Relaxed structures from a DFT study of an adatom of H on free-standing monolayer GaSe

They can include metastable forms and reference structures, such as a clean host or a free molecule. Learned potentials proposed many of the starting structures, and made any amorphous part.

A slab (Ga72HSe72, charge +2, net moment 1 μB), relaxed in r2SCAN+rVV10:
145
Lattice="22.5035 0 0 -11.2517 19.4886 0 0 0 21" pbc="T T F"
Se 0.001 2.184 7.577
Se 3.745 2.164 7.598
Se 7.498 2.159 7.6
Se 11.259 2.158 7.61
Se 15.007 2.162 7.618
Se 18.745 2.184 7.587
Se -1.877 5.409 7.611
Se 1.875 5.414 7.589
Se 5.617 5.413 7.601
Se 9.377 5.412 7.635
Se 13.137 5.41 7.612
Se 16.876 5.412 7.598
Se -3.754 8.653 7.613
Se 0.004 8.655 7.612
Se 3.75 8.662 7.583
Se 7.496 8.668 7.604
Se 11.256 8.667 7.605
Se 15.004 8.658 7.584
Se -5.631 11.907 7.606
Se -1.872 11.909 7.642
Se 1.884 11.91 7.613
Se 5.624 11.91 7.59
Se 9.374 11.915 7.598
Se 13.127 11.906 7.579
Se 7.485 15.147 7.578
Se 11.261 15.146 7.565
Se -7.505 15.16 7.593
Se -3.751 15.165 7.609
Se 0.007 15.166 7.616
Se 3.754 15.162 7.613
Se -9.362 18.403 7.568
Se -5.624 18.409 7.583
Se -1.872 18.408 7.586
Se 1.876 18.408 7.601
Se 5.607 18.402 7.59
Se 9.372 18.408 7.692
Ga 0.052 0.031 8.714
Ga 18.699 0.032 8.728
Ga 7.485 6.504 8.746
Ga 11.267 6.504 8.75
Ga 9.376 9.749 8.75
Ga 11.26 12.985 8.747
Ga 14.99 12.993 8.75
Ga 9.376 16.18 8.713
Ga 13.122 16.242 8.737
Ga -7.491 19.486 8.749
Ga 5.623 3.245 8.75
Ga 9.376 3.229 8.751
Ga 13.13 3.245 8.765
Ga 20.627 3.244 8.757
Ga 1.878 3.259 8.755
Ga 16.873 3.26 8.772
Ga 0.006 6.485 8.763
Ga 3.741 6.504 8.754
Ga 15.013 6.505 8.763
Ga 18.747 6.485 8.767
Ga -1.875 9.726 8.757
Ga 1.886 9.739 8.759
Ga 5.612 9.749 8.755
Ga 13.141 9.749 8.752
Ga 16.868 9.737 8.757
Ga -3.765 13 8.752
Ga 0.017 13.001 8.759
Ga 3.762 12.993 8.765
Ga 7.492 12.984 8.756
Ga 5.63 16.242 8.76
Ga -5.633 16.252 8.75
Ga -1.873 16.254 8.758
Ga 1.883 16.252 8.77
Ga -3.748 19.478 8.753
Ga -0.002 19.477 8.764
Ga 3.739 19.486 8.774
Ga 0.228 0.131 11.134
Ga 9.377 15.977 11.134
Ga 3.787 0.002 11.187
Ga 14.965 0.003 11.212
Ga 18.528 0.13 11.15
Ga 5.628 3.248 11.184
Ga 9.375 3.23 11.189
Ga 13.124 3.248 11.199
Ga -1.875 3.251 11.192
Ga 1.897 3.279 11.193
Ga 16.858 3.279 11.21
Ga 0.006 6.487 11.195
Ga 3.745 6.508 11.187
Ga 7.486 6.503 11.185
Ga 11.265 6.504 11.189
Ga 15.009 6.509 11.195
Ga 18.748 6.488 11.2
Ga -1.875 9.727 11.196
Ga 1.886 9.739 11.194
Ga 5.612 9.743 11.188
Ga 9.376 9.743 11.184
Ga 13.142 9.744 11.184
Ga 16.867 9.738 11.192
Ga -3.766 13 11.191
Ga 0.016 13.001 11.197
Ga 3.761 12.992 11.197
Ga 7.485 12.958 11.194
Ga 11.269 12.957 11.185
Ga 14.991 12.992 11.182
Ga -9.374 16.239 11.172
Ga 5.623 16.239 11.194
Ga -5.632 16.251 11.183
Ga -1.875 16.254 11.193
Ga 1.881 16.25 11.203
Ga -3.744 19.479 11.186
Ga -0.008 19.478 11.197
Se 9.379 18.404 11.96
Se 3.755 2.166 12.348
Se 7.498 2.16 12.34
Se 11.249 2.162 12.347
Se 5.621 5.414 12.336
Se 9.375 5.414 12.302
Se 13.13 5.418 12.343
Se -3.754 8.659 12.345
Se 0.004 8.657 12.344
Se 7.498 8.664 12.334
Se 11.256 8.667 12.334
Se -5.634 11.911 12.337
Se -1.877 11.91 12.309
Se 1.882 11.908 12.347
Se 9.379 11.905 12.347
Se -7.51 15.162 12.339
Se -3.756 15.164 12.335
Se 0 15.163 12.346
Se 0.013 2.191 12.383
Se 14.997 2.169 12.367
Se 18.746 2.192 12.395
Se -1.874 5.406 12.356
Se 1.883 5.422 12.368
Se 16.871 5.426 12.379
Se 3.752 8.66 12.365
Se 15 8.664 12.367
Se 5.622 11.898 12.369
Se 13.133 11.901 12.36
Se 7.486 15.134 12.384
Se 11.273 15.134 12.373
Se 3.758 15.16 12.36
Se -9.347 18.398 12.375
Se -5.616 18.406 12.361
Se -1.879 18.407 12.367
Se 1.861 18.406 12.381
Se 5.6 18.399 12.395
H 9.375 18.409 13.435

A slab (Ga72HSe72, charge +1), relaxed in r2SCAN+rVV10:
145
Lattice="22.5035 0 0 -11.2517 19.4886 0 0 0 21" pbc="T T F"
Se 0.001 2.169 7.615
Se 3.755 2.171 7.61
Se 7.504 2.166 7.609
Se 11.252 2.165 7.61
Se 15.001 2.166 7.61
Se 18.749 2.172 7.61
Se -1.875 5.415 7.611
Se 1.876 5.415 7.611
Se 5.626 5.413 7.61
Se 9.377 5.411 7.609
Se 13.128 5.411 7.61
Se 16.879 5.413 7.611
Se -3.749 8.66 7.611
Se 0 8.661 7.611
Se 3.75 8.66 7.611
Se 7.498 8.654 7.61
Se 11.252 8.656 7.617
Se 15.007 8.654 7.61
Se -5.621 11.907 7.614
Se -1.873 11.908 7.611
Se 1.874 11.908 7.611
Se 5.623 11.907 7.614
Se 9.361 11.892 7.582
Se 13.144 11.892 7.582
Se -7.478 15.152 7.581
Se -3.742 15.158 7.609
Se 0.001 15.157 7.61
Se 3.743 15.158 7.61
Se 7.479 15.152 7.583
Se -9.369 18.427 7.583
Se -5.621 18.407 7.616
Se -1.873 18.407 7.609
Se 1.874 18.406 7.61
Se 5.623 18.408 7.618
Se 9.371 18.428 7.583
Se 11.253 15.157 7.688
Ga 11.252 12.928 8.713
Ga -9.321 16.271 8.712
Ga 9.323 16.271 8.713
Ga 0.001 0.004 8.753
Ga 3.761 0.013 8.766
Ga 7.512 0.006 8.772
Ga 11.252 0.003 8.772
Ga 14.992 0.006 8.773
Ga 18.744 0.014 8.766
Ga 9.38 3.246 8.772
Ga 13.125 3.246 8.773
Ga -1.88 3.255 8.772
Ga 1.881 3.255 8.771
Ga 5.634 3.252 8.772
Ga 16.87 3.252 8.773
Ga -3.75 6.496 8.773
Ga 0 6.498 8.773
Ga 3.752 6.495 8.773
Ga 7.502 6.487 8.772
Ga 11.252 6.483 8.773
Ga 15.003 6.487 8.772
Ga -5.622 9.736 8.771
Ga -1.873 9.743 8.773
Ga 1.874 9.743 8.773
Ga 5.623 9.736 8.771
Ga 9.37 9.728 8.765
Ga 13.135 9.728 8.766
Ga -7.497 12.99 8.752
Ga -3.741 12.993 8.771
Ga 0 12.992 8.773
Ga 3.742 12.993 8.771
Ga 7.498 12.989 8.752
Ga -5.608 16.241 8.765
Ga -1.867 16.245 8.772
Ga 1.868 16.245 8.773
Ga 5.609 16.241 8.766
Ga 11.251 12.726 11.132
Ga -9.146 16.374 11.132
Ga 9.145 16.374 11.132
Ga 0 0.01 11.187
Ga 3.778 0.033 11.202
Ga 7.517 0.009 11.204
Ga 11.252 0.004 11.205
Ga 14.987 0.009 11.205
Ga 18.725 0.033 11.203
Ga 9.38 3.246 11.205
Ga 13.124 3.246 11.206
Ga -1.881 3.257 11.203
Ga 1.88 3.257 11.203
Ga 5.637 3.255 11.204
Ga 16.867 3.255 11.205
Ga -3.751 6.496 11.206
Ga 0 6.498 11.205
Ga 3.751 6.496 11.205
Ga 7.5 6.483 11.204
Ga 11.252 6.478 11.204
Ga 15.003 6.483 11.205
Ga -5.621 9.735 11.202
Ga -1.873 9.743 11.205
Ga 1.873 9.743 11.205
Ga 5.621 9.736 11.202
Ga 9.362 9.703 11.202
Ga 13.142 9.703 11.202
Ga -7.492 12.987 11.185
Ga -3.74 12.992 11.202
Ga 0 12.993 11.206
Ga 3.741 12.993 11.202
Ga 7.492 12.987 11.185
Ga -5.582 16.248 11.201
Ga -1.863 16.246 11.204
Ga 1.864 16.246 11.205
Ga 5.582 16.248 11.203
Se 11.251 15.158 11.945
Se 0 2.16 12.356
Se 3.757 2.178 12.37
Se 7.504 2.168 12.369
Se 11.252 2.165 12.369
Se 14.999 2.168 12.37
Se 18.747 2.177 12.372
Se -1.874 5.414 12.368
Se 1.875 5.414 12.368
Se 5.626 5.414 12.37
Se 9.376 5.41 12.37
Se 13.127 5.41 12.37
Se 16.878 5.414 12.37
Se -3.75 8.662 12.368
Se 0 8.661 12.368
Se 3.75 8.662 12.368
Se 7.494 8.65 12.37
Se 11.252 8.653 12.362
Se 15.01 8.65 12.371
Se -5.631 11.912 12.355
Se -1.875 11.908 12.368
Se 1.875 11.909 12.368
Se 5.631 11.913 12.355
Se 9.358 11.889 12.38
Se 13.145 11.889 12.38
Se -7.474 15.153 12.378
Se -3.737 15.157 12.37
Se 0 15.157 12.37
Se 3.737 15.157 12.372
Se 7.473 15.153 12.379
Se -9.368 18.432 12.381
Se -5.619 18.41 12.362
Se -1.872 18.407 12.369
Se 1.872 18.407 12.37
Se 5.618 18.41 12.363
Se 9.367 18.432 12.381
H 11.247 15.158 13.419

A slab (Ga72HSe72, net moment 1 μB), relaxed in r2SCAN+rVV10:
145
Lattice="22.5035 0 0 -11.2517 19.4886 0 0 0 21" pbc="T T F"
Se 3.747 2.221 7.465
Se 7.504 2.167 7.524
Se 11.261 2.167 7.534
Se 5.632 5.432 7.532
Se 9.382 5.421 7.534
Se 13.135 5.418 7.549
Se 7.505 8.674 7.545
Se -5.579 18.375 7.464
Se -1.857 18.402 7.532
Se 1.888 18.403 7.546
Se -0.001 2.142 7.611
Se 15.011 2.166 7.556
Se 18.759 2.166 7.571
Se -1.874 5.406 7.573
Se 1.868 5.418 7.558
Se 16.882 5.414 7.566
Se -3.751 8.661 7.571
Se -0.003 8.661 7.564
Se 3.749 8.668 7.551
Se 11.257 8.669 7.556
Se 15.005 8.665 7.565
Se -5.632 11.915 7.573
Se -1.878 11.907 7.564
Se 1.875 11.91 7.559
Se 5.629 11.916 7.562
Se 9.381 11.922 7.564
Se 13.13 11.915 7.571
Se -3.751 15.15 7.557
Se -7.522 15.169 7.611
Se 0.005 15.153 7.551
Se 3.757 15.158 7.562
Se 7.51 15.163 7.578
Se 11.269 15.178 7.625
Se -9.351 18.421 7.581
Se 5.638 18.404 7.564
Se 9.403 18.411 7.626
Ga 3.847 0.055 8.624
Ga 11.261 0.002 8.696
Ga 15.008 -0.001 8.714
Ga 18.751 0.007 8.738
Ga 1.894 3.249 8.711
Ga 13.129 3.25 8.705
Ga 16.88 3.249 8.725
Ga 20.626 3.247 8.744
Ga 5.62 3.254 8.673
Ga 9.38 3.25 8.685
Ga -3.748 6.495 8.73
Ga 0 6.498 8.727
Ga 3.754 6.499 8.704
Ga 7.507 6.504 8.696
Ga 11.254 6.497 8.705
Ga 15.004 6.497 8.72
Ga -5.626 9.747 8.73
Ga -1.875 9.745 8.727
Ga 1.875 9.745 8.718
Ga 5.627 9.745 8.712
Ga 9.378 9.749 8.713
Ga 13.129 9.746 8.725
Ga -3.75 12.992 8.726
Ga 0 12.992 8.718
Ga 3.75 12.992 8.72
Ga 7.503 12.994 8.729
Ga 11.256 12.988 8.738
Ga 15 12.991 8.744
Ga -1.871 16.243 8.704
Ga 1.877 16.242 8.712
Ga 5.628 16.242 8.729
Ga -5.616 16.257 8.71
Ga -3.748 19.481 8.673
Ga 9.372 16.239 8.762
Ga -9.366 16.29 8.784
Ga -11.204 19.473 8.785
Ga 3.808 0.036 11.051
Ga 11.251 0.002 11.127
Ga 14.989 0 11.145
Ga 1.899 3.238 11.144
Ga 5.619 3.246 11.107
Ga 9.378 3.249 11.116
Ga 13.124 3.249 11.136
Ga 3.755 6.494 11.136
Ga 7.503 6.495 11.127
Ga 11.251 6.493 11.136
Ga 1.874 9.742 11.15
Ga 5.623 9.738 11.144
Ga 9.37 9.733 11.145
Ga -0.003 12.993 11.15
Ga -1.876 16.246 11.136
Ga 1.868 16.241 11.144
Ga -5.624 16.266 11.144
Ga -3.757 19.484 11.107
Ga 18.713 0.007 11.166
Ga 20.621 3.248 11.174
Ga 16.874 3.251 11.157
Ga -3.75 6.496 11.162
Ga 0.002 6.493 11.157
Ga 15.002 6.496 11.151
Ga -5.626 9.746 11.162
Ga -1.875 9.745 11.159
Ga 13.127 9.74 11.157
Ga -3.753 12.996 11.157
Ga 3.744 12.989 11.152
Ga 7.492 12.983 11.161
Ga 11.237 12.954 11.165
Ga 14.999 12.987 11.174
Ga 5.613 16.238 11.162
Ga 9.35 16.225 11.19
Ga 13.096 16.218 11.224
Ga 11.218 19.474 11.225
Se 0.01 2.174 12.325
Se 3.772 2.162 12.293
Se 7.499 2.164 12.26
Se 11.246 2.167 12.287
Se 14.993 2.166 12.305
Se 18.742 2.168 12.332
Se -1.874 5.416 12.326
Se 1.884 5.407 12.301
Se 5.634 5.411 12.282
Se 9.375 5.408 12.287
Se 13.123 5.411 12.301
Se 16.874 5.415 12.317
Se -3.75 8.662 12.32
Se 0.002 8.66 12.316
Se 3.75 8.655 12.303
Se 7.497 8.652 12.301
Se 11.247 8.653 12.305
Se 15.002 8.658 12.317
Se -5.624 11.91 12.326
Se -1.876 11.913 12.315
Se 1.87 11.907 12.31
Se 5.616 11.899 12.312
Se 9.36 11.886 12.322
Se 13.124 11.899 12.331
Se 7.474 15.143 12.337
Se 11.216 15.104 12.341
Se -7.489 15.163 12.324
Se -3.752 15.169 12.301
Se -0.006 15.161 12.303
Se 3.736 15.154 12.312
Se -5.62 18.427 12.292
Se -1.875 18.414 12.282
Se 1.864 18.408 12.301
Se 5.597 18.404 12.323
Se 9.313 18.401 12.342
Se -9.547 18.307 12.574
H 11.916 17.704 13.536

A slab (Ga72HSe72, net moment 1 μB), relaxed in r2SCAN+rVV10:
145
Lattice="22.5035 0 0 -11.2517 19.4886 0 0 0 21" pbc="T T F"
Se -0.038 2.144 7.557
Se 3.771 2.152 7.551
Se 7.496 2.171 7.618
Se 11.245 2.167 7.607
Se 14.992 2.164 7.595
Se 18.736 2.163 7.591
Se -1.878 5.418 7.603
Se 1.874 5.438 7.55
Se 5.62 5.41 7.649
Se 9.371 5.413 7.616
Se 13.123 5.415 7.603
Se 16.874 5.416 7.598
Se -3.75 8.664 7.602
Se 0.002 8.665 7.616
Se 3.753 8.654 7.618
Se 7.498 8.657 7.616
Se 11.25 8.661 7.606
Se 15.002 8.663 7.602
Se -5.625 11.911 7.605
Se -1.875 11.91 7.605
Se 1.874 11.906 7.61
Se 5.624 11.904 7.607
Se 9.375 11.906 7.603
Se 13.128 11.909 7.602
Se 7.495 15.15 7.595
Se -7.499 15.157 7.602
Se -3.751 15.158 7.605
Se -0.003 15.156 7.604
Se 3.746 15.153 7.603
Se 11.252 15.153 7.598
Se -9.374 18.401 7.602
Se -5.622 18.406 7.617
Se -1.879 18.407 7.61
Se 1.869 18.405 7.603
Se 5.616 18.4 7.594
Se 9.366 18.392 7.591
Ga 1.864 3.242 8.674
Ga 20.619 3.245 8.729
Ga 7.491 19.483 8.743
Ga 11.244 19.482 8.729
Ga 3.752 0.018 8.753
Ga 7.504 0.013 8.775
Ga 11.247 0.002 8.766
Ga 14.995 0 8.756
Ga 5.592 3.244 8.802
Ga 9.368 3.246 8.775
Ga 13.119 3.249 8.761
Ga 16.862 3.251 8.752
Ga 0.017 6.488 8.753
Ga 3.73 6.469 8.802
Ga 7.502 6.497 8.787
Ga 11.247 6.496 8.768
Ga 14.997 6.498 8.76
Ga 18.747 6.5 8.76
Ga -5.626 9.745 8.763
Ga -1.875 9.747 8.767
Ga 1.888 9.74 8.774
Ga 5.62 9.738 8.775
Ga 9.374 9.741 8.768
Ga 13.125 9.743 8.763
Ga -7.501 12.992 8.763
Ga -3.748 12.994 8.765
Ga 0 12.991 8.766
Ga 3.75 12.987 8.766
Ga 7.498 12.986 8.761
Ga 11.25 12.987 8.761
Ga -5.624 16.239 8.767
Ga -1.876 16.241 8.766
Ga 1.872 16.238 8.762
Ga 5.621 16.234 8.756
Ga 9.37 16.226 8.752
Ga 13.127 16.234 8.76
Ga 2.657 3.7 10.888
Ga 3.753 0.03 11.187
Ga 7.509 0.011 11.208
Ga 11.25 0.001 11.198
Ga 14.996 0 11.188
Ga 5.646 3.247 11.236
Ga 9.387 3.247 11.207
Ga 13.125 3.25 11.192
Ga 16.849 3.256 11.183
Ga 20.557 3.272 11.158
Ga 0.028 6.484 11.187
Ga 3.759 6.515 11.236
Ga 7.515 6.504 11.217
Ga 11.254 6.498 11.199
Ga 14.999 6.5 11.192
Ga 18.745 6.505 11.191
Ga -5.625 9.746 11.194
Ga -1.872 9.746 11.197
Ga 1.888 9.746 11.207
Ga 9.379 9.746 11.199
Ga 13.128 9.745 11.194
Ga 5.63 9.755 11.206
Ga -7.5 12.993 11.194
Ga -3.748 12.994 11.197
Ga 0 12.994 11.197
Ga 3.751 12.991 11.198
Ga 7.501 12.991 11.192
Ga 11.253 12.988 11.192
Ga -5.623 16.242 11.197
Ga -1.874 16.24 11.197
Ga 1.873 16.239 11.193
Ga 5.622 16.235 11.188
Ga 9.369 16.212 11.183
Ga 13.13 16.23 11.191
Ga 11.237 19.415 11.158
Ga 7.486 19.48 11.173
Se -0.013 2.158 12.284
Se 18.73 2.162 12.336
Se -1.876 5.411 12.339
Se -0.001 8.655 12.347
Se -9.38 18.407 12.339
Se -5.632 18.409 12.347
Se 5.623 18.405 12.346
Se 9.362 18.388 12.335
Se 3.776 2.146 12.416
Se 7.546 2.158 12.391
Se 11.266 2.165 12.361
Se 14.998 2.163 12.353
Se 1.871 5.446 12.416
Se 5.648 5.426 12.383
Se 9.391 5.414 12.369
Se 13.132 5.414 12.355
Se 16.876 5.413 12.351
Se -3.751 8.662 12.357
Se 3.766 8.704 12.391
Se 7.509 8.674 12.369
Se 11.257 8.665 12.358
Se 15.004 8.663 12.354
Se -5.625 11.91 12.354
Se -1.875 11.91 12.358
Se 1.873 11.916 12.36
Se 5.632 11.923 12.36
Se 9.379 11.914 12.355
Se 13.129 11.911 12.354
Se -7.501 15.158 12.357
Se -3.75 15.158 12.359
Se 0 15.158 12.357
Se 3.75 15.16 12.353
Se 7.497 15.156 12.353
Se 11.251 15.156 12.351
Se -1.871 18.401 12.36
Se 1.877 18.404 12.353
H -0.797 1.702 13.45

A slab (Ga72HSe72, net moment 1 μB), relaxed in r2SCAN+rVV10:
145
Lattice="22.5035 0 0 -11.2517 19.4886 0 0 0 21" pbc="T T F"
Se 3.749 2.165 7.017
Se 7.5 2.168 7.007
Se 11.252 2.166 7.001
Se 15.004 2.168 7.006
Se 18.755 2.165 7.017
Se -1.878 5.411 7.021
Se 1.878 5.411 7.02
Se 5.627 5.411 7.007
Se 9.377 5.414 7
Se 13.126 5.414 7
Se 16.877 5.411 7.007
Se -3.75 8.663 6.998
Se 0 8.659 7.004
Se 3.751 8.663 6.998
Se 7.502 8.662 7.001
Se 11.252 8.661 7
Se 15.002 8.662 7.001
Se -5.624 11.91 6.998
Se -1.875 11.91 7.003
Se 1.876 11.91 7.003
Se 5.625 11.909 6.998
Se 9.38 11.91 7.007
Se 13.124 11.911 7.007
Se -7.505 15.158 7.021
Se -3.753 15.16 7.005
Se 0 15.158 7.003
Se 3.753 15.159 7.004
Se 7.505 15.158 7.021
Se 11.252 15.16 7.017
Se -5.628 18.41 7.021
Se -1.874 18.405 6.998
Se 1.874 18.405 6.998
Se 5.627 18.409 7.021
Se 0 2.174 7.057
Se -9.37 18.403 7.059
Se 9.37 18.402 7.056
Ga 3.759 0.006 8.189
Ga 7.51 0.002 8.165
Ga 11.252 -0.001 8.159
Ga 14.993 0.003 8.165
Ga 18.746 0.006 8.188
Ga 5.626 3.248 8.172
Ga 16.877 3.249 8.172
Ga 1.885 3.252 8.188
Ga 9.378 3.25 8.162
Ga 13.126 3.25 8.161
Ga 20.619 3.253 8.189
Ga -3.757 6.504 8.165
Ga 0 6.499 8.173
Ga 3.757 6.503 8.165
Ga 7.504 6.497 8.162
Ga 11.252 6.497 8.16
Ga 15 6.497 8.161
Ga -5.625 9.745 8.159
Ga -1.876 9.744 8.162
Ga 1.876 9.744 8.162
Ga 5.626 9.745 8.159
Ga 9.377 9.742 8.162
Ga 13.126 9.742 8.162
Ga -7.498 12.984 8.165
Ga -3.751 12.992 8.163
Ga 0 12.993 8.162
Ga 3.751 12.993 8.162
Ga 7.499 12.984 8.165
Ga 11.252 12.993 8.172
Ga -5.624 16.24 8.174
Ga -1.875 16.242 8.163
Ga 1.876 16.241 8.162
Ga 5.624 16.239 8.173
Ga 9.378 16.231 8.189
Ga 13.126 16.231 8.189
Ga -0.001 0.001 8.255
Ga 3.761 0.03 10.619
Ga 7.514 0 10.595
Ga 11.252 -0.001 10.591
Ga 14.989 0.001 10.594
Ga 18.744 0.029 10.617
Ga 1.907 3.242 10.618
Ga 20.597 3.242 10.619
Ga 5.636 3.254 10.605
Ga 9.38 3.251 10.593
Ga 13.124 3.251 10.593
Ga 16.868 3.254 10.605
Ga -3.757 6.508 10.595
Ga 0 6.498 10.603
Ga 3.757 6.508 10.594
Ga 7.505 6.498 10.593
Ga 11.252 6.497 10.592
Ga 14.998 6.498 10.593
Ga -5.625 9.745 10.591
Ga -1.875 9.745 10.594
Ga 1.876 9.745 10.594
Ga 5.625 9.745 10.591
Ga 9.377 9.74 10.593
Ga 13.127 9.74 10.593
Ga -7.494 12.981 10.595
Ga -3.75 12.992 10.595
Ga 0 12.993 10.593
Ga 3.751 12.992 10.594
Ga 7.495 12.982 10.595
Ga 11.252 12.981 10.605
Ga -5.625 16.241 10.604
Ga -1.875 16.241 10.595
Ga 1.875 16.241 10.594
Ga 5.625 16.24 10.603
Ga 9.398 16.217 10.618
Ga 13.107 16.216 10.618
Se 3.769 2.177 11.797
Se 7.511 2.167 11.757
Se 11.252 2.165 11.752
Se 14.993 2.167 11.757
Se 18.734 2.176 11.796
Se -1.889 5.429 11.754
Se 1.889 5.429 11.754
Se 5.631 5.421 11.757
Se 9.379 5.415 11.754
Se 13.125 5.415 11.753
Se 16.872 5.421 11.757
Se -3.753 8.669 11.756
Se 0 8.666 11.757
Se 3.753 8.669 11.756
Se 7.501 8.662 11.752
Se 11.252 8.659 11.754
Se 15.003 8.662 11.752
Se -5.621 11.904 11.757
Se -1.874 11.911 11.752
Se 1.875 11.911 11.752
Se 5.621 11.904 11.756
Se 9.373 11.902 11.757
Se 13.131 11.902 11.757
Se -7.495 15.138 11.755
Se 7.495 15.139 11.754
Se 11.252 15.137 11.796
Se -3.747 15.156 11.757
Se 0 15.157 11.752
Se 3.747 15.156 11.757
Se -5.605 18.411 11.755
Se -1.868 18.405 11.756
Se 1.868 18.405 11.756
Se 5.606 18.412 11.753
Se 0.001 2.361 11.876
Se -9.208 18.309 11.876
Se 9.208 18.309 11.877
Ga 0 0.001 12.456
H -0.001 -0.001 14.002

A slab (Ga72HSe72, net moment 1 μB), relaxed in r2SCAN+rVV10:
145
Lattice="22.5035 0 0 -11.2517 19.4886 0 0 0 21" pbc="T T F"
Se 11.252 2.148 7.548
Se 5.619 5.394 7.544
Se 9.374 5.396 7.535
Se 13.13 5.396 7.536
Se 16.885 5.394 7.544
Se -3.745 8.65 7.549
Se 3.746 8.649 7.549
Se 7.489 8.636 7.535
Se 11.252 8.648 7.53
Se 15.015 8.636 7.535
Se 9.327 11.874 7.464
Se 13.177 11.874 7.463
Se 0 2.144 7.572
Se 3.743 2.145 7.559
Se 7.498 2.148 7.553
Se 15.006 2.149 7.553
Se 18.76 2.145 7.559
Se -1.873 5.398 7.558
Se 1.873 5.397 7.557
Se 0 8.651 7.555
Se -5.62 11.903 7.556
Se -1.874 11.902 7.559
Se 1.875 11.902 7.559
Se 5.62 11.903 7.556
Se -3.758 15.149 7.567
Se 0 15.148 7.564
Se 3.758 15.149 7.567
Se 11.252 15.113 7.576
Se -7.521 15.159 7.606
Se 7.521 15.159 7.607
Se -9.385 18.369 7.617
Se -5.628 18.39 7.565
Se -1.876 18.392 7.56
Se 1.877 18.392 7.56
Se 5.629 18.39 7.566
Se 9.385 18.369 7.617
Ga 11.252 12.868 8.627
Ga 1.875 3.235 8.723
Ga 5.623 3.233 8.71
Ga 9.377 3.236 8.705
Ga 13.127 3.236 8.705
Ga 16.881 3.234 8.711
Ga 20.629 3.235 8.723
Ga 0 6.486 8.715
Ga 3.751 6.484 8.709
Ga 7.498 6.476 8.699
Ga 11.252 6.482 8.69
Ga 15.006 6.476 8.699
Ga 18.753 6.484 8.71
Ga -1.875 9.734 8.714
Ga 1.875 9.734 8.714
Ga 5.626 9.729 8.704
Ga 9.368 9.737 8.676
Ga 13.136 9.737 8.676
Ga 16.878 9.729 8.704
Ga -3.749 12.982 8.722
Ga 0 12.981 8.721
Ga 3.75 12.982 8.722
Ga 7.511 12.966 8.709
Ga 14.993 12.966 8.709
Ga -5.625 16.233 8.738
Ga -1.877 16.229 8.723
Ga 1.878 16.229 8.723
Ga 5.626 16.233 8.738
Ga -7.495 19.476 8.731
Ga -3.751 19.476 8.72
Ga 0 19.477 8.715
Ga 3.752 19.476 8.72
Ga 7.496 19.476 8.732
Ga 9.416 16.196 8.777
Ga 13.088 16.195 8.776
Ga 11.252 19.481 8.755
Ga 5.632 3.248 11.142
Ga 9.379 3.24 11.136
Ga 13.125 3.241 11.136
Ga 16.872 3.248 11.142
Ga 0 6.493 11.147
Ga 3.755 6.491 11.141
Ga 7.503 6.485 11.129
Ga 11.252 6.485 11.121
Ga 15.001 6.485 11.13
Ga 18.749 6.491 11.141
Ga -1.877 9.736 11.146
Ga 1.877 9.736 11.146
Ga 5.631 9.731 11.136
Ga 9.376 9.743 11.11
Ga 13.128 9.743 11.11
Ga 16.873 9.731 11.136
Ga 11.251 12.916 11.056
Ga 7.522 12.968 11.142
Ga 14.982 12.968 11.142
Ga 0 19.479 11.147
Ga 0 0.018 11.183
Ga 3.775 0.02 11.159
Ga 18.729 0.02 11.16
Ga 1.879 3.249 11.155
Ga 20.625 3.249 11.155
Ga -3.754 12.982 11.153
Ga 0 12.981 11.153
Ga 3.755 12.982 11.153
Ga -5.621 16.236 11.168
Ga -1.876 16.23 11.155
Ga 1.876 16.23 11.155
Ga 5.622 16.236 11.168
Ga -9.371 16.267 11.217
Ga 9.373 16.269 11.217
Ga -3.746 19.48 11.152
Ga 3.747 19.48 11.152
Se 0 2.184 12.329
Se 3.762 2.179 12.317
Se 7.505 2.162 12.302
Se 11.252 2.158 12.3
Se 14.999 2.162 12.302
Se 18.742 2.18 12.317
Se -1.878 5.416 12.307
Se 1.879 5.415 12.307
Se 5.631 5.41 12.3
Se 9.38 5.407 12.29
Se 13.124 5.407 12.29
Se 16.872 5.41 12.3
Se 7.507 8.646 12.284
Se 14.996 8.647 12.284
Se -3.755 8.655 12.301
Se 0 8.656 12.306
Se 3.755 8.654 12.301
Se 11.252 8.655 12.263
Se -5.635 11.896 12.299
Se -1.877 11.899 12.311
Se 1.878 11.899 12.311
Se 5.635 11.896 12.299
Se 9.389 11.885 12.297
Se 13.114 11.885 12.296
Se -7.498 15.137 12.32
Se -3.748 15.146 12.32
Se 0 15.147 12.313
Se 3.749 15.146 12.32
Se 7.499 15.136 12.32
Se -5.618 18.404 12.325
Se -1.872 18.397 12.311
Se 1.873 18.397 12.311
Se 5.618 18.404 12.325
Se -9.349 18.451 12.336
Se 9.349 18.452 12.337
Se 11.252 15.346 12.562
H 11.254 16.54 13.537
